Relaxed point defects in Sr3CsZn3Si20 (P42/mmc)

Each is one defect in a periodic cell, named by the atoms that it adds and removes. Nearby atoms may have rearranged, and its site needn't be the most stable one. Unless it was free, the lattice is the bulk crystal's, which may come from another functional.

One Cs vacancy (CsSi40Sr6Zn6), relaxed in r2SCAN:
53
Lattice="10.3428 0 0 0 10.3428 0 0 0 10.4788" pbc="T T T"
Sr 2.641 0 0.002
Sr 7.702 0 0.002
Zn 5.171 2.554 0.017
Si 3.168 3.958 0.031
Si 7.175 3.958 0.031
Sr 0 5.171 0.004
Si 3.168 6.385 0.031
Si 7.175 6.385 0.031
Zn 5.171 7.789 0.017
Si 0 2.017 1.215
Si 0 8.326 1.215
Si 1.907 3.271 1.92
Si 8.436 3.271 1.92
Si 1.907 7.072 1.92
Si 8.436 7.072 1.92
Si 5.171 1.195 2.053
Si 5.171 9.148 2.053
Zn 0 0 2.62
Si 1.195 5.171 3.186
Si 9.148 5.171 3.186
Si 3.271 1.907 3.319
Si 7.072 1.907 3.319
Si 3.271 8.436 3.319
Si 7.072 8.436 3.319
Si 2.017 0 4.025
Si 8.326 0 4.025
Sr 5.171 0 5.235
Sr 0 2.641 5.237
Si 3.958 3.168 5.208
Si 6.385 3.168 5.208
Zn 2.554 5.171 5.222
Zn 7.789 5.171 5.222
Si 3.958 7.175 5.208
Si 6.385 7.175 5.208
Sr 0 7.702 5.237
Si 2.016 0 6.454
Si 8.327 0 6.454
Si 3.272 1.916 7.14
Si 7.07 1.916 7.14
Si 3.272 8.427 7.14
Si 7.07 8.427 7.14
Si 1.2 5.171 7.298
Si 9.143 5.171 7.298
Zn 0 0 7.859
Cs 5.171 5.171 7.859
Si 5.171 1.2 8.42
Si 5.171 9.143 8.42
Si 1.916 3.272 8.578
Si 8.427 3.272 8.578
Si 1.916 7.07 8.578
Si 8.427 7.07 8.578
Si 0 2.016 9.264
Si 0 8.327 9.264

One Sr vacancy (Cs2Si40Sr5Zn6), relaxed in r2SCAN:
53
Lattice="10.3428 0 0 0 10.3428 0 0 0 10.4788" pbc="T T T"
Sr 7.694 0 0
Zn 5.176 2.551 0
Si 3.143 3.954 0
Si 7.214 3.956 0
Sr 0.001 5.171 0
Si 3.143 6.389 0
Si 7.214 6.387 0
Zn 5.176 7.792 0
Si 10.336 1.992 1.212
Si 10.336 8.351 1.212
Si 1.894 3.254 1.908
Si 8.453 3.266 1.915
Si 1.894 7.089 1.908
Si 8.453 7.077 1.915
Si 5.179 1.196 2.037
Si 5.179 9.147 2.037
Zn 10.338 0 2.625
Cs 5.172 5.171 2.614
Si 1.202 5.171 3.173
Si 9.145 5.171 3.189
Si 3.277 1.892 3.31
Si 7.07 1.897 3.32
Si 7.07 8.445 3.32
Si 3.277 8.451 3.31
Si 2.013 0 4.029
Si 8.324 0 4.032
Sr 5.177 0 5.239
Sr 10.313 2.601 5.239
Si 3.948 3.126 5.239
Si 6.398 3.143 5.239
Zn 2.549 5.171 5.239
Zn 7.797 5.171 5.239
Si 3.948 7.217 5.239
Si 6.398 7.2 5.239
Sr 10.313 7.742 5.239
Si 2.013 0 6.45
Si 8.324 0 6.447
Si 3.277 1.892 7.168
Si 7.07 1.897 7.158
Si 7.07 8.445 7.158
Si 3.277 8.451 7.168
Si 1.202 5.171 7.306
Si 9.145 5.171 7.289
Zn 10.338 0 7.853
Cs 5.172 5.171 7.865
Si 5.179 1.196 8.442
Si 5.179 9.147 8.442
Si 1.894 3.254 8.571
Si 8.453 3.266 8.564
Si 1.894 7.089 8.571
Si 8.453 7.077 8.564
Si 10.336 1.992 9.267
Si 10.336 8.351 9.267

One Zn vacancy (Cs2Si40Sr6Zn5), relaxed in r2SCAN:
53
Lattice="10.3428 0 0 0 10.3428 0 0 0 10.4788" pbc="T T T"
Zn 5.171 2.548 0.017
Si 3.136 3.945 0.001
Si 7.207 3.945 0.001
Si 3.136 6.398 0.001
Si 7.207 6.398 0.001
Zn 5.171 7.795 0.017
Sr 2.437 0 0.189
Sr 7.905 0 0.189
Si 0 2.002 1.133
Si 0 8.341 1.133
Si 1.866 3.24 1.9
Si 8.477 3.24 1.9
Si 1.866 7.103 1.9
Si 8.477 7.103 1.9
Si 5.171 1.192 2.057
Si 5.171 9.151 2.057
Cs 5.171 5.171 2.62
Si 1.192 5.171 3.183
Si 9.151 5.171 3.183
Si 3.24 1.866 3.339
Si 7.103 1.866 3.339
Si 3.24 8.477 3.339
Si 7.103 8.477 3.339
Si 2.002 0 4.106
Si 8.341 0 4.106
Sr 0 2.437 5.05
Sr 0 7.905 5.05
Si 3.945 3.136 5.238
Si 6.398 3.136 5.238
Zn 2.548 5.171 5.222
Zn 7.795 5.171 5.222
Si 3.945 7.207 5.238
Si 6.398 7.207 5.238
Sr 5.171 0 5.259
Si 2.053 0 6.505
Si 8.29 0 6.505
Si 3.291 1.912 7.178
Si 7.052 1.912 7.178
Si 3.291 8.43 7.178
Si 7.052 8.43 7.178
Si 1.193 5.171 7.256
Si 9.15 5.171 7.256
Zn 0 0 7.859
Cs 5.171 5.171 7.859
Si 5.171 1.193 8.462
Si 1.912 3.291 8.54
Si 8.43 3.291 8.54
Si 1.912 7.052 8.54
Si 8.43 7.052 8.54
Si 5.171 9.15 8.462
Si 0 2.053 9.214
Si 0 8.29 9.214
Sr 0 5.171 10.459

One Si vacancy (Cs2Si39Sr6Zn6), relaxed in r2SCAN:
53
Lattice="10.3428 0 0 0 10.3428 0 0 0 10.4788" pbc="T T T"
Zn 5.383 2.327 0
Si 7.171 3.991 0
Sr 0.283 5.096 0
Si 7.197 6.409 0
Si 3.134 6.932 0
Zn 5.272 7.927 0
Sr 7.894 10.232 0
Sr 2.582 10.253 0
Si 10.295 2.007 1.231
Si 10.284 8.312 1.208
Si 8.415 3.284 1.902
Si 8.421 7.056 1.913
Si 1.88 7.177 1.91
Si 5.161 1.185 2.11
Si 5.212 9.157 2.084
Si 1.717 3.177 2.188
Cs 4.984 5.125 2.476
Zn 0.006 10.323 2.62
Si 1.191 5.2 3.2
Si 9.149 5.172 3.178
Si 7.077 1.913 3.331
Si 3.304 8.424 3.342
Si 7.096 8.437 3.345
Si 3.233 1.886 3.371
Si 8.343 0.012 4.03
Si 2.018 10.286 4.024
Sr 5.174 0.004 5.239
Sr 0.138 2.653 5.239
Si 3.963 3.166 5.239
Si 6.389 3.165 5.239
Zn 2.564 5.207 5.239
Zn 7.807 5.157 5.239
Si 3.998 7.19 5.239
Si 6.418 7.171 5.239
Sr 0.006 7.676 5.239
Si 8.343 0.012 6.449
Si 2.018 10.286 6.455
Si 3.233 1.886 7.108
Si 7.077 1.913 7.148
Si 3.304 8.424 7.137
Si 7.096 8.437 7.133
Si 1.191 5.2 7.279
Si 9.149 5.172 7.301
Zn 0.006 10.323 7.859
Cs 4.984 5.125 8.003
Si 1.717 3.177 8.291
Si 5.161 1.185 8.369
Si 5.212 9.157 8.395
Si 8.415 3.284 8.577
Si 8.421 7.056 8.565
Si 1.88 7.177 8.568
Si 10.295 2.007 9.247
Si 10.284 8.312 9.271
